Relaxed point defects in Ag2CdSiTeS3 (Cm)

Each is one defect in a periodic cell, named by the atoms that it adds and removes. Nearby atoms may have rearranged, and its site needn't be the most stable one. Unless it was free, the lattice is the bulk crystal's, which may come from another functional.

One Ag vacancy (Ag15Cd8S24Si8Te8), relaxed in r2SCAN:
63
Lattice="-8.236 -7.9386 -0.0332 8.236 -7.9386 0.0332 0.2199 23.8158 11.8462" pbc="T T T"
Ag -4.059 -10.232 -0.011
Ag -4.174 -5.635 0.051
Ag 4.277 -5.635 0.075
S -2.029 -9.672 1.435
S -2.074 -6.217 1.422
S 6.312 -6.25 1.437
S 2.086 -5.667 1.45
S -6.324 -5.602 1.376
S -2.047 -1.723 1.449
S 2.065 -10.146 1.488
S 2.044 -2.219 1.452
Si -2.175 -7.944 2.7
Si -6.274 -3.958 2.707
Si 1.967 -3.941 2.729
Si -2.158 0.029 2.705
Cd 2.031 0.11 2.699
Cd 2.079 -7.903 2.802
Cd -2.039 -3.967 2.768
Cd 6.234 -4.038 2.754
S 0.238 -3.979 3.989
S -3.883 0.001 3.982
S 4.308 0.003 3.96
S 0.237 4.016 4.02
Te -4.329 3.989 4.316
Te -0.235 -0.02 4.36
Te 3.887 3.967 4.39
Te -0.263 7.969 4.356
Ag 0.183 -2.331 5.928
Ag 4.257 1.622 5.928
Ag -3.933 1.678 5.891
Ag 0.161 2.304 5.887
Ag 0.155 5.671 5.948
Ag -3.988 6.309 5.891
Ag 4.332 6.277 5.952
Ag 0.162 10.269 5.96
S 2.154 1.695 7.404
S -1.933 2.252 7.38
S -1.971 5.712 7.382
S 6.328 5.694 7.448
S -6.061 6.177 7.406
S 2.192 6.21 7.383
S 2.193 9.652 7.377
S -1.974 10.197 7.368
Si -2.071 3.981 8.65
Cd 2.207 3.963 8.713
Si -6.163 7.916 8.662
Si 2.043 7.933 8.669
Cd -1.839 7.963 8.743
Si -2.024 11.902 8.692
Cd 6.34 7.949 8.768
Cd 2.122 11.865 8.798
S -3.781 11.9 9.925
S 0.388 8.066 9.968
S 4.446 11.891 9.952
S 0.361 15.834 9.98
Te -4.239 15.889 10.259
Te 4.022 15.895 10.302
Te -0.129 19.872 10.267
Te -0.174 11.62 10.372
Ag 0.289 13.978 11.742
Ag 0.28 17.58 11.84
Ag 0.259 22.203 11.783
Ag 4.383 13.576 11.86

Pd in place of one Ag atom (Ag11Cd6PdS18Si6Te6, charge +1), loosely relaxed in r2SCAN:
48
Lattice="8.126 -3.9693 -5.8899 -8.3459 3.9693 -5.9562 8.236 7.9386 0.0332" pbc="T T T"
S 1.759 2.317 -10.4
S 6.009 6.23 -10.328
Cd 1.864 0.032 -9.155
Si 1.805 3.972 -9.074
Si 5.95 7.997 -9.081
Cd 6.028 3.951 -8.97
S 4.121 -0.003 -7.854
S 0.102 4.047 -7.771
S 4.22 8.013 -7.849
S 8.267 3.793 -7.725
Te -4.539 3.954 -7.477
Te 3.715 4.03 -7.426
Te 11.903 3.99 -7.404
Te 7.848 7.943 -7.437
Te -0.401 7.983 -7.448
Te 7.747 -0.222 -7.321
Pd 7.498 -2.63 -6.3
Ag -0.531 10.441 -6.255
Ag 4.139 1.7 -5.961
Ag 8.148 5.602 -5.956
Ag 4.116 -1.649 -5.904
Ag 12.337 1.687 -5.881
Ag -0.015 2.3 -5.923
Ag 4.058 6.37 -5.902
Ag 8.266 2.147 -5.815
Ag 0.038 5.69 -5.85
Ag -4.188 6.205 -5.79
Ag 3.894 9.576 -5.822
S 2.04 1.776 -4.484
S -2.187 2.271 -4.546
S 10.207 6.245 -4.465
S 1.778 9.599 -4.45
S 6.153 -2.145 -4.432
S 10.284 1.755 -4.37
S 6.115 2.245 -4.41
S -2.082 5.673 -4.414
S 6.093 5.668 -4.442
S 2.024 6.156 -4.356
Si 1.985 0.038 -3.255
Si -2.28 3.926 -3.193
Cd 5.954 7.958 -3.244
Si 6 3.968 -3.138
Cd 10.278 4.02 -3.095
Si 1.846 7.917 -3.135
Cd 6.192 0.068 -3.013
Cd 2.045 3.922 -3.005
S 0.115 0.077 -2.123
S 4.33 3.908 -1.816

Pd in place of one Ag atom (Ag11Cd6PdS18Si6Te6, charge +3), loosely relaxed in r2SCAN:
48
Lattice="8.126 -3.9693 -5.8899 -8.3459 3.9693 -5.9562 8.236 7.9386 0.0332" pbc="T T T"
S 6.11 6.192 -10.35
S 1.058 2.505 -10.006
Si 1.919 4.371 -9.206
Si 5.881 7.939 -9.12
Cd 5.95 4.092 -8.92
Cd 1.889 -0.511 -8.787
S 0.047 3.609 -8.419
S 8.236 3.764 -7.821
S 4.189 7.938 -7.829
S 4.155 -0.04 -7.75
Te -0.319 7.889 -7.582
Te -4.721 3.855 -7.42
Te 3.594 3.968 -7.446
Te 11.837 4.076 -7.424
Te 7.766 7.92 -7.417
Te 7.891 -0.033 -7.312
Ag -3.403 5.958 -6.314
Ag -0.076 10.315 -6.14
Pd 8.337 -2.233 -6.008
Ag 12.607 1.84 -6.014
Ag -0.008 2.283 -6.018
Ag 8.035 5.498 -6.027
Ag 4.083 1.624 -5.877
Ag 4.143 6.271 -5.915
Ag 8.206 2.355 -5.755
Ag 4.105 9.459 -5.786
Ag 3.908 -1.615 -5.731
Ag -0.211 6.078 -5.606
S 6.048 -2.318 -4.555
S 10.398 1.973 -4.588
S 1.98 1.875 -4.455
S -2.094 2.259 -4.511
S 2.022 6.104 -4.456
S 1.883 9.507 -4.536
S 6.063 2.232 -4.435
S 6.11 5.699 -4.397
S 9.966 6.411 -4.419
S -2.201 5.691 -4.204
Cd 5.731 -0.085 -3.293
Si 1.792 0.184 -3.169
Si 5.998 3.961 -3.155
Si 1.845 7.824 -3.193
Si -2.254 3.853 -3.116
Cd 10.364 4.21 -3.149
Cd 5.975 7.956 -3.138
Cd 2.107 3.989 -3.02
S 0.018 0.266 -1.868
S 4.363 3.946 -1.792

Pd in place of one Ag atom (Ag11Cd6PdS18Si6Te6, charge -1), loosely relaxed in r2SCAN:
48
Lattice="8.126 -3.9693 -5.8899 -8.3459 3.9693 -5.9562 8.236 7.9386 0.0332" pbc="T T T"
S 1.721 2.354 -10.441
S 5.823 6.13 -10.261
Cd 1.767 0.127 -9.131
Si 1.741 3.994 -9.093
Si 5.813 7.911 -9.073
Cd 5.948 3.929 -8.898
S 4.094 0.038 -7.9
S 0.019 3.989 -7.822
S 4.094 7.993 -7.812
S 8.238 3.958 -7.732
Te -4.504 4.023 -7.578
Te 7.731 -0.222 -7.413
Te 3.608 3.997 -7.391
Te 11.858 3.962 -7.428
Te 7.742 7.895 -7.441
Te -0.496 8.084 -7.446
Pd 7.461 -2.791 -6.463
Ag 4.307 -1.645 -6.005
Ag 8.227 2.095 -5.975
Ag -0.058 5.762 -6.005
Ag 4.17 1.641 -5.925
Ag 12.236 1.642 -5.906
Ag -0.04 2.265 -5.941
Ag -4.235 6.257 -5.86
Ag 4.065 6.321 -5.858
Ag 4.004 9.697 -5.918
Ag 8.221 5.659 -5.78
Ag -0.133 10.464 -5.644
S 6.229 -2.323 -4.487
S 2.012 1.771 -4.522
S -2.184 2.294 -4.51
S -2.137 5.741 -4.465
S 10.373 6.244 -4.546
S 10.186 1.788 -4.366
S 6.135 2.275 -4.445
S 6.065 5.749 -4.398
S 1.91 6.226 -4.433
S 1.935 9.67 -4.416
Si 1.935 0.019 -3.288
Cd 6.16 -0.041 -3.187
Si -2.268 4.006 -3.212
Si 5.965 4.002 -3.168
Cd 1.941 3.98 -3.094
Cd 10.159 4.078 -3.089
Si 1.804 7.945 -3.147
Cd 6.131 8.109 -2.954
S 8.469 7.628 -2.073
S 4.234 3.933 -1.917

Pd in place of one Ag atom (Ag11Cd6PdS18Si6Te6, atomic moments summing to 0.8 μB), loosely relaxed in r2SCAN:
48
Lattice="8.126 -3.9693 -5.8899 -8.3459 3.9693 -5.9562 8.236 7.9386 0.0332" pbc="T T T"
S 1.752 2.319 -10.404
S 5.947 6.204 -10.305
Cd 1.829 0.072 -9.114
Si 1.775 3.966 -9.069
Si 5.883 7.942 -9.039
Cd 5.995 3.96 -8.945
S 4.105 0.005 -7.847
S 0.061 4.006 -7.786
S 4.15 7.985 -7.806
S 8.25 3.869 -7.722
Te -4.537 3.974 -7.512
Te -0.42 7.969 -7.478
Te 7.774 -0.213 -7.376
Te 3.686 3.998 -7.416
Te 11.903 3.959 -7.421
Te 7.808 7.915 -7.422
Pd 7.503 -2.684 -6.307
Ag -0.236 10.381 -5.979
Ag 4.212 -1.675 -5.944
Ag 12.304 1.636 -5.875
Ag 4.151 1.674 -5.923
Ag 8.252 2.115 -5.886
Ag -0.022 2.282 -5.915
Ag 8.235 5.62 -5.858
Ag -0.015 5.695 -5.898
Ag 4.054 6.332 -5.858
Ag -4.198 6.224 -5.807
Ag 3.964 9.622 -5.845
S 2.027 1.745 -4.485
S -2.174 2.264 -4.511
S 10.297 6.22 -4.468
S 6.163 -2.232 -4.402
S 10.243 1.749 -4.365
S 6.132 2.238 -4.413
S -2.102 5.687 -4.405
S 6.093 5.665 -4.445
S 1.966 6.173 -4.379
S 1.856 9.632 -4.424
Si 1.948 0.01 -3.241
Si -2.277 3.94 -3.173
Cd 6.029 7.959 -3.168
Cd 6.162 0.02 -3.056
Si 5.985 3.964 -3.142
Cd 10.23 4.004 -3.077
Si 1.823 7.918 -3.131
Cd 1.988 3.927 -3.039
S 0.138 -0.075 -2.099
S 4.278 3.908 -1.864

Pd in place of one Ag atom (Ag11Cd6PdS18Si6Te6, charge +2, atomic moments summing to 0.8 μB), loosely relaxed in r2SCAN:
48
Lattice="8.126 -3.9693 -5.8899 -8.3459 3.9693 -5.9562 8.236 7.9386 0.0332" pbc="T T T"
S 6.091 6.196 -10.34
S 1.142 2.448 -10.002
Si 1.939 4.331 -9.21
Si 5.859 7.947 -9.12
Cd 1.815 -0.348 -8.92
Cd 5.998 4.096 -8.892
S 0.067 3.623 -8.378
S 4.084 -0.008 -7.814
S 8.281 3.856 -7.792
S 4.169 7.93 -7.824
Te -0.332 7.821 -7.589
Te -4.654 3.818 -7.484
Te 11.896 4.079 -7.46
Te 3.628 4.008 -7.423
Te 7.737 7.953 -7.425
Te 7.796 -0.05 -7.315
Ag -3.593 5.981 -6.242
Ag -0.051 10.192 -6.086
Ag 12.614 1.837 -6.027
Ag -0.025 2.363 -6.046
Ag 8.101 5.566 -5.972
Pd 8.304 -2.275 -5.882
Ag 4.02 1.618 -5.881
Ag 4.156 6.303 -5.858
Ag 3.925 -1.61 -5.821
Ag 8.212 2.298 -5.797
Ag 4.143 9.483 -5.801
Ag -0.196 5.94 -5.658
S 6.033 -2.322 -4.569
S 10.407 1.947 -4.591
S -2.092 2.299 -4.496
S 6.041 2.25 -4.485
S 1.928 9.536 -4.533
S 1.931 1.838 -4.427
S 6.127 5.694 -4.37
S 2.007 6.123 -4.432
S 10.036 6.366 -4.429
S -2.222 5.744 -4.244
Cd 5.817 -0.07 -3.326
Si 1.777 0.126 -3.152
Si 5.981 3.94 -3.154
Cd 10.344 4.171 -3.154
Si 1.861 7.861 -3.186
Si -2.273 3.921 -3.118
Cd 6.086 7.986 -3.102
Cd 2.008 3.976 -2.985
S 0.079 0.174 -1.818
S 4.32 3.946 -1.821

Cu in place of one Ag atom (Ag11Cd6CuS18Si6Te6), loosely relaxed in r2SCAN:
48
Lattice="8.126 -3.9693 -5.8899 -8.3459 3.9693 -5.9562 8.236 7.9386 0.0332" pbc="T T T"
S 1.691 2.232 -10.51
S 5.999 6.192 -10.385
Si 1.676 3.941 -9.167
Cd 1.854 0.011 -9.11
Si 5.91 7.935 -9.14
Cd 5.961 3.961 -9.028
S -0.024 3.968 -7.885
S 4.171 7.96 -7.901
S 4.098 -0.012 -7.828
S 8.24 3.97 -7.823
Te -4.51 3.946 -7.51
Te 3.607 3.938 -7.527
Te -0.45 7.929 -7.497
Te 7.809 7.938 -7.478
Te 7.767 -0.045 -7.389
Te 11.878 3.99 -7.398
Ag 4.087 6.267 -5.959
Cu 8.159 -2.185 -5.901
Ag 4.038 1.664 -5.899
Ag 12.329 1.661 -5.89
Ag -0.056 2.31 -5.925
Ag 8.193 2.296 -5.912
Ag -0.038 5.62 -5.922
Ag 8.181 5.641 -5.883
Ag -4.187 6.219 -5.877
Ag 4.111 9.573 -5.911
Ag -0.01 10.223 -5.945
Ag 4.069 -1.646 -5.827
S 6.222 -2.281 -4.568
S 10.199 1.714 -4.455
S 6.067 2.279 -4.471
S 1.988 9.637 -4.472
S 1.943 1.746 -4.411
S -2.143 2.217 -4.43
S -2.138 5.661 -4.442
S 6.072 5.729 -4.406
S 1.98 6.2 -4.447
S 10.154 6.264 -4.358
Cd 6.084 -0.026 -3.211
Si -2.278 3.942 -3.155
Si 5.953 3.977 -3.157
Si 1.851 7.93 -3.174
Si 1.84 0.048 -3.095
Cd 1.949 3.987 -3.068
Cd 10.209 3.959 -3.102
Cd 6.134 7.941 -2.99
S 4.243 3.936 -1.885
S 0.163 0.163 -1.741

Cu in place of one Ag atom (Ag11Cd6CuS18Si6Te6, charge -2), loosely relaxed in r2SCAN:
48
Lattice="8.126 -3.9693 -5.8899 -8.3459 3.9693 -5.9562 8.236 7.9386 0.0332" pbc="T T T"
S 1.747 2.381 -10.619
S 5.991 5.896 -10.245
Cd 1.861 0.037 -9.439
Si 1.622 3.996 -9.172
Si 6.032 7.742 -9.151
Cd 5.9 3.763 -8.822
S 4.034 0.035 -8.122
S -0.217 4.009 -8.141
S 4.302 7.89 -7.862
S 8.264 3.94 -7.747
Te 7.979 7.901 -7.536
Te -0.434 7.951 -7.471
Te 3.463 3.769 -7.39
Te -4.536 3.968 -7.442
Te 7.655 -0.053 -7.327
Te 11.823 4.185 -7.274
Ag -0.035 2.413 -6.154
Ag 0.064 5.494 -6.081
Ag 12.416 1.791 -5.955
Ag 4.081 6.156 -5.975
Ag -4.064 6.279 -5.935
Ag 4.18 9.563 -5.925
Ag -0.075 10.168 -5.855
Cu 8.209 -2.208 -5.827
Ag 8.301 2.23 -5.814
Ag 8.117 5.719 -5.829
Ag 4.038 -1.374 -5.729
Ag 3.997 1.416 -5.731
S 6.284 -2.647 -4.648
S 6.114 2.732 -4.632
S -2.038 2.248 -4.514
S -2.013 5.699 -4.52
S 2.011 9.518 -4.525
S 10.311 1.792 -4.398
S 1.981 6.145 -4.387
S 1.81 1.739 -4.324
S 6.044 6.075 -4.31
S 10.068 6.249 -4.233
Cd 5.556 0.028 -3.871
Si -2.29 3.978 -3.274
Si 6.02 4.229 -3.202
Si 1.847 7.894 -3.137
Si 1.787 0.048 -2.99
Cd 1.915 3.949 -2.964
Cd 10.3 3.993 -2.99
Cd 6.104 8.18 -2.84
S 4.301 4.035 -1.912
S 0.129 0.151 -1.62

Cu in place of one Ag atom (Ag11Cd6CuS18Si6Te6, charge -1, atomic moments summing to 0.6 μB), loosely relaxed in r2SCAN:
48
Lattice="8.126 -3.9693 -5.8899 -8.3459 3.9693 -5.9562 8.236 7.9386 0.0332" pbc="T T T"
S 1.734 2.289 -10.573
S 5.999 6.021 -10.302
Cd 1.858 0.029 -9.239
Si 1.613 3.966 -9.187
Si 5.972 7.821 -9.136
Cd 5.893 3.862 -8.9
S -0.205 4.011 -8.109
S 4.076 0.017 -7.947
S 4.233 7.929 -7.876
S 8.24 3.975 -7.79
Te 3.481 3.826 -7.459
Te -4.515 3.968 -7.487
Te -0.435 7.935 -7.484
Te 7.894 7.94 -7.492
Te 7.727 -0.04 -7.349
Te 11.841 4.119 -7.339
Ag -0.073 2.456 -6.091
Ag 12.396 1.762 -5.963
Ag 0.012 5.502 -6.033
Ag 4.082 6.18 -5.991
Cu 8.208 -2.215 -5.881
Ag 8.305 2.295 -5.875
Ag 8.154 5.699 -5.862
Ag -4.103 6.247 -5.9
Ag 4.167 9.587 -5.912
Ag -0.042 10.181 -5.901
Ag 4.097 -1.416 -5.697
Ag 4.037 1.457 -5.734
S 6.272 -2.506 -4.622
S 6.116 2.551 -4.572
S -2.072 2.245 -4.464
S -2.06 5.684 -4.465
S 2.008 9.601 -4.498
S 1.851 1.744 -4.375
S 10.29 1.75 -4.434
S 6.06 5.931 -4.358
S 1.977 6.189 -4.418
S 10.116 6.257 -4.297
Cd 5.707 0.015 -3.698
Si -2.274 3.966 -3.197
Si 5.992 4.13 -3.179
Si 1.843 7.929 -3.155
Si 1.801 0.052 -3.04
Cd 1.929 3.98 -3.024
Cd 10.25 3.965 -3.05
Cd 6.093 8.068 -2.913
S 4.273 3.99 -1.905
S 0.132 0.145 -1.688

Ru in place of one Ag atom (Ag11Cd6RuS18Si6Te6, charge +1, atomic moments summing to 1.7 μB), loosely relaxed in r2SCAN:
48
Lattice="8.126 -3.9693 -5.8899 -8.3459 3.9693 -5.9562 8.236 7.9386 0.0332" pbc="T T T"
S 1.7 2.225 -10.484
S 6.048 6.22 -10.39
Si 1.685 3.964 -9.155
Cd 1.876 -0.032 -9.085
Si 5.932 7.947 -9.123
Cd 5.952 3.979 -9.041
S -0.014 4.001 -7.874
S 4.183 7.961 -7.911
S 4.127 -0.021 -7.807
S 8.221 3.894 -7.812
Te -4.555 3.916 -7.5
Te 3.608 3.962 -7.525
Te -0.413 7.969 -7.468
Te 7.811 7.955 -7.454
Te 11.839 3.988 -7.372
Te 7.803 -0.095 -7.314
Ru 8.089 -2.281 -5.989
Ag 4.065 6.289 -5.96
Ag -0.055 10.346 -6.036
Ag 4.081 1.715 -5.929
Ag 12.383 1.674 -5.883
Ag -0.047 2.335 -5.935
Ag -0.027 5.647 -5.913
Ag 8.114 5.617 -5.934
Ag 4.06 9.514 -5.882
Ag 4.02 -1.648 -5.826
Ag 8.224 2.341 -5.843
Ag -4.164 6.131 -5.831
S 6.162 -2.224 -4.545
S 10.235 1.715 -4.465
S 1.98 1.788 -4.452
S -2.151 2.199 -4.459
S 1.93 9.615 -4.476
S 6.079 2.286 -4.447
S -2.099 5.633 -4.4
S 6.054 5.704 -4.411
S 1.987 6.173 -4.424
S 10.11 6.275 -4.398
Si 1.887 0.075 -3.182
Si -2.282 3.892 -3.162
Si 1.837 7.909 -3.166
Cd 6.081 0.038 -3.149
Si 5.978 3.98 -3.127
Cd 10.228 3.97 -3.122
Cd 6.013 7.915 -3.072
Cd 2.049 3.978 -3.046
S 0.119 0.181 -1.867
S 4.3 3.9 -1.817

Ru in place of one Ag atom (Ag11Cd6RuS18Si6Te6, charge +3), loosely relaxed in r2SCAN:
48
Lattice="8.126 -3.9693 -5.8899 -8.3459 3.9693 -5.9562 8.236 7.9386 0.0332" pbc="T T T"
S 1.616 2.199 -10.517
S 6.083 6.162 -10.429
Si 1.622 4.033 -9.178
Cd 5.946 3.941 -9.053
Si 6.01 7.849 -9.148
Cd 1.921 -0.12 -9.035
S 4.23 7.946 -7.99
S -0.057 3.979 -7.884
S 8.211 3.967 -7.818
S 4.148 -0.007 -7.739
Te 3.568 4.001 -7.583
Te -4.509 3.848 -7.515
Te -0.375 7.96 -7.473
Te 7.846 7.981 -7.451
Te 7.853 -0.033 -7.311
Te 11.819 3.961 -7.327
Ag 4.071 6.339 -5.964
Ag -0.012 10.316 -6.036
Ru 8.13 -2.179 -5.934
Ag 4.047 1.81 -5.946
Ag -0.075 2.362 -5.886
Ag 8.172 2.415 -5.889
Ag -0.049 5.623 -5.909
Ag 8.135 5.661 -5.909
Ag -4.215 6.049 -5.861
Ag 4.067 9.42 -5.924
Ag 4.055 -1.696 -5.805
Ag 12.372 1.65 -5.829
S 6.281 -2.271 -4.644
S 10.176 1.735 -4.518
S 6.056 2.345 -4.478
S 1.979 9.606 -4.488
S 1.966 1.833 -4.426
S -2.168 2.176 -4.427
S -2.142 5.61 -4.407
S 6.067 5.751 -4.391
S 1.974 6.182 -4.427
S 10.123 6.332 -4.385
Si 1.918 0.132 -3.16
Cd 6.083 0.156 -3.166
Si -2.316 3.878 -3.162
Cd 10.236 3.993 -3.153
Si 1.84 7.921 -3.161
Cd 2.158 4.021 -3.061
Si 6 4.011 -3.113
Cd 5.977 7.921 -3.022
S 4.339 3.895 -1.773
S 0.143 0.241 -1.744

Ru in place of one Ag atom (Ag11Cd6RuS18Si6Te6, charge -1), loosely relaxed in r2SCAN:
48
Lattice="8.126 -3.9693 -5.8899 -8.3459 3.9693 -5.9562 8.236 7.9386 0.0332" pbc="T T T"
S 1.91 2.428 -10.566
S 5.994 6.354 -10.337
Cd 1.597 0.033 -9.533
Si 1.697 4.082 -9.19
Cd 5.999 4.04 -9.085
Si 5.776 8.037 -8.988
S 3.975 -0.054 -8.069
S 0.001 4.08 -7.876
S 8.22 3.848 -7.771
S 4.088 7.867 -7.688
Te 3.644 3.926 -7.563
Te 7.813 7.973 -7.497
Te -4.978 4.048 -7.363
Te 11.893 3.969 -7.407
Te -0.458 8.216 -7.348
Te 7.597 -0.323 -7.104
Ag 4.238 1.55 -6.094
Ag 4.204 -1.559 -5.999
Ag 0.03 2.347 -5.996
Ag 8.158 5.652 -5.992
Ag 0.192 5.845 -6.014
Ag 8.161 2.141 -5.918
Ag 4.009 9.656 -5.896
Ag 12.358 1.691 -5.836
Ag 3.892 6.064 -5.79
Ag -3.836 6.441 -5.735
Ag 0.021 11.022 -5.702
S 2.087 1.664 -4.649
S -2.138 2.257 -4.593
S 10.222 6.14 -4.561
S 6.078 5.65 -4.464
S 1.864 9.353 -4.52
S 10.194 1.884 -4.423
S -1.923 5.627 -4.374
S 6.075 2.232 -4.35
S 5.981 -2.096 -4.239
S 1.942 5.866 -4.169
Si 1.77 -0.046 -3.404
Si -2.281 3.868 -3.175
Cd 5.944 7.947 -3.248
Si 6.028 3.983 -3.1
Si 1.835 7.74 -3.142
Cd 10.185 4.065 -2.991
Cd 5.89 0.106 -2.875
Cd 1.923 3.473 -2.74
S 0.043 0.127 -2.196
S 4.322 3.931 -1.821
Ru 1.076 1.646 -0.698

Ru in place of one Ag atom (Ag11Cd6RuS18Si6Te6, charge -3), loosely relaxed in r2SCAN:
48
Lattice="8.126 -3.9693 -5.8899 -8.3459 3.9693 -5.9562 8.236 7.9386 0.0332" pbc="T T T"
S 2.272 2.159 -10.541
Ru -0.031 2.305 -10.382
S 5.955 6.039 -10.313
Cd 2.031 0.002 -9.243
Si 1.235 3.867 -9.212
Si 5.844 7.814 -9.116
Cd 5.728 3.816 -8.962
S 4.205 0.01 -7.867
Te -4.376 3.823 -7.843
S 8.165 3.985 -7.812
S 4.144 7.85 -7.828
Te -0.369 0.195 -7.657
Te -0.477 8.058 -7.576
Te 3.35 3.928 -7.541
S -0.082 4.337 -7.49
Te 11.889 4.015 -7.405
Te 7.847 -0.502 -6.702
Ag -4.058 6.15 -6.431
Ag 8.275 2.125 -6.159
Ag 8.162 5.847 -6.056
Ag 4.065 1.709 -5.983
Ag -0.13 10.318 -5.973
Ag 4.137 -1.541 -5.917
Ag 3.947 6.087 -5.902
Ag 4.033 9.668 -5.948
Ag 12.218 1.675 -5.827
Ag -0.103 2.435 -5.847
Ag -0.098 6.002 -5.602
S 6.103 -2.52 -4.626
S 6.098 2.42 -4.584
S -2.348 5.736 -4.566
S 1.948 1.725 -4.469
S -2.233 2.238 -4.485
S 6.084 5.856 -4.516
S 10.178 6.181 -4.525
S 1.899 9.569 -4.497
S 10.109 1.742 -4.387
S 1.956 6.113 -4.247
Cd 6.448 0.074 -3.371
Si 1.845 -0.04 -3.258
Si 5.964 4.094 -3.285
Cd 10.221 3.948 -3.133
Si -2.024 4.033 -3.143
Si 1.809 7.913 -3.125
Cd 6.16 8.039 -3.062
Cd 1.707 3.79 -2.769
S 4.241 4.122 -2.04
S 0.226 0.093 -1.916

Ru in place of one Ag atom (Ag11Cd6RuS18Si6Te6, charge -2, atomic moments summing to 0.9 μB), loosely relaxed in r2SCAN:
48
Lattice="8.126 -3.9693 -5.8899 -8.3459 3.9693 -5.9562 8.236 7.9386 0.0332" pbc="T T T"
S 2.177 2.165 -10.597
S 5.978 6.049 -10.314
Si 1.111 3.845 -9.433
Cd 1.904 0.025 -9.235
Si 5.875 7.844 -9.137
Cd 5.762 3.889 -8.859
S 8.206 4.06 -7.863
S 4.098 -0.014 -7.758
Te -4.341 3.848 -7.802
S 4.187 7.883 -7.825
Te 3.316 3.962 -7.615
S -0.133 4.199 -7.646
Te 7.843 8.046 -7.552
Te -0.464 8.046 -7.506
Te 11.879 3.968 -7.4
Te 7.794 -0.146 -7.173
Ag -3.846 6.026 -6.174
Ag 4.046 1.868 -5.984
Ag 8.231 2.383 -6.03
Ag 4.018 6.052 -5.955
Ag -0.106 2.395 -5.895
Ag 8.117 5.777 -5.949
Ag 4.112 9.676 -5.934
Ag -0.091 10.342 -5.943
Ag 3.969 -1.655 -5.837
Ag 12.261 1.653 -5.805
Ag -0.06 5.851 -5.772
Ru 8.217 -1.525 -4.864
S 6.081 -2.541 -4.728
S 1.945 1.701 -4.474
S 10.093 1.763 -4.451
S 6.079 2.421 -4.547
S 1.974 9.601 -4.517
S -2.163 2.212 -4.366
S 6.048 5.833 -4.416
S 10.105 6.186 -4.397
S -2.116 5.636 -4.296
S 1.978 6.161 -4.348
Cd 6.352 -0.009 -3.497
Si 1.849 -0.007 -3.172
Si 5.965 4.059 -3.203
Si 1.845 7.933 -3.165
Cd 10.246 3.904 -3.069
Si -2.239 3.904 -3.023
Cd 1.915 3.868 -2.998
Cd 6.202 7.96 -2.928
S 4.274 3.979 -1.901
S 0.256 0.199 -1.799

Ru in place of one Ag atom (Ag11Cd6RuS18Si6Te6, atomic moments summing to 2.5 μB), loosely relaxed in r2SCAN:
48
Lattice="8.126 -3.9693 -5.8899 -8.3459 3.9693 -5.9562 8.236 7.9386 0.0332" pbc="T T T"
S 1.736 2.2 -10.45
S 5.972 6.169 -10.352
Cd 1.845 -0.022 -9.069
Si 1.696 3.934 -9.136
Si 5.88 7.902 -9.092
Cd 5.959 3.93 -9.018
S -0.014 3.969 -7.867
S 4.142 7.934 -7.859
S 4.122 -0.04 -7.829
S 8.243 3.962 -7.816
Te -4.539 3.932 -7.513
Te 3.611 3.929 -7.49
Te -0.466 7.986 -7.455
Te 7.77 -0.025 -7.365
Te 11.878 3.97 -7.4
Te 7.779 7.923 -7.436
Ru 8.132 -2.218 -5.925
Ag 4.082 1.636 -5.914
Ag 12.316 1.648 -5.884
Ag -0.038 2.311 -5.924
Ag 8.201 2.334 -5.877
Ag 8.175 5.621 -5.872
Ag -0.041 5.662 -5.941
Ag -4.187 6.183 -5.869
Ag 4.07 6.247 -5.931
Ag 4.095 9.566 -5.892
Ag -0.033 10.326 -5.873
Ag 4.076 -1.664 -5.838
S 6.169 -2.303 -4.52
S -2.139 5.65 -4.454
S 1.979 9.622 -4.46
S 1.974 1.73 -4.447
S 10.199 1.697 -4.439
S -2.138 2.207 -4.448
S 6.079 2.256 -4.446
S 6.063 5.693 -4.409
S 1.97 6.183 -4.439
S 10.172 6.228 -4.391
Si 1.856 0.022 -3.152
Cd 6.089 -0.039 -3.18
Si -2.265 3.928 -3.17
Si 1.852 7.913 -3.168
Cd 10.195 3.944 -3.086
Cd 1.978 3.957 -3.076
Si 5.961 3.957 -3.138
Cd 6.106 7.919 -3.039
S 4.254 3.911 -1.867
S 0.154 0.084 -1.833

Ru in place of one Ag atom (Ag11Cd6RuS18Si6Te6, charge +2, atomic moments summing to 0.8 μB), relaxed in r2SCAN:
48
Lattice="8.126 -3.9693 -5.8899 -8.3459 3.9693 -5.9562 8.236 7.9386 0.0332" pbc="T T T"
S 1.574 2.195 -10.516
S 6.077 6.225 -10.412
Si 1.614 4.003 -9.176
Cd 1.898 -0.099 -9.05
Cd 5.958 3.978 -9.068
Si 5.992 7.914 -9.111
S -0.045 4.023 -7.858
S 4.213 7.951 -7.95
S 4.145 -0.011 -7.776
S 8.214 3.93 -7.828
Te 3.58 3.969 -7.601
Te -4.549 3.875 -7.5
Te -0.386 7.985 -7.472
Te 11.835 3.978 -7.355
Te 7.841 7.963 -7.426
Te 7.828 -0.057 -7.296
Ag 4.085 6.291 -5.971
Ag -0.036 10.364 -6.046
Ru 8.075 -2.246 -5.938
Ag 12.386 1.669 -5.855
Ag 4.082 1.784 -5.949
Ag -0.056 2.355 -5.914
Ag 8.195 2.398 -5.865
Ag 8.153 5.628 -5.904
Ag -0.042 5.668 -5.883
Ag 4.075 9.452 -5.9
Ag 4.102 -1.669 -5.823
Ag -4.247 6.066 -5.82
S 6.25 -2.193 -4.531
S 10.199 1.722 -4.503
S 1.989 1.816 -4.456
S -2.153 2.187 -4.45
S 6.07 2.326 -4.458
S 1.956 9.606 -4.49
S -2.143 5.621 -4.41
S 6.068 5.728 -4.405
S 1.995 6.173 -4.428
S 10.165 6.298 -4.415
Si 1.924 0.101 -3.203
Si -2.288 3.881 -3.165
Si 1.842 7.911 -3.168
Cd 6.072 0.13 -3.129
Si 5.988 4.003 -3.113
Cd 10.238 3.98 -3.145
Cd 6 7.918 -3.054
Cd 2.099 3.996 -3.042
S 0.166 0.222 -1.835
S 4.323 3.892 -1.786
